Relaxed structures from a DFT study of gaseous IrCl(OH); name: chloro(hydroxo)iridium

They can include metastable forms and fragments. An ion may have rearranged or come apart. Learned potentials proposed many of the starting structures.

The neutral form of IrCl(OH) (1 Cl, 1 H, 1 Ir and 1 O atoms, quartet), relaxed in ωB97X-D3(BJ):
4
pbc="F F F"
Ir -0.38 0.454 0.059
Cl -2.103 1.564 -0.723
O 1.071 -0.624 0.562
H 1.412 -1.394 0.102

The cation of IrCl(OH) (1 Cl, 1 H, 1 Ir and 1 O atoms, charge +1, singlet), relaxed in ωB97X-D3(BJ):
4
pbc="F F F"
Ir 0.051 0.784 -0.231
Cl -1.95 1.325 -0.426
O 1.049 -0.596 0.196
H 0.851 -1.514 0.461

The anion of IrCl(OH) (1 Cl, 1 H, 1 Ir and 1 O atoms, charge -1, triplet), relaxed in ωB97X-D3(BJ):
4
pbc="F F F"
Ir -0.331 0.404 -0.052
Cl -2.177 1.563 -0.698
O 1.273 -0.528 0.532
H 1.236 -1.438 0.217
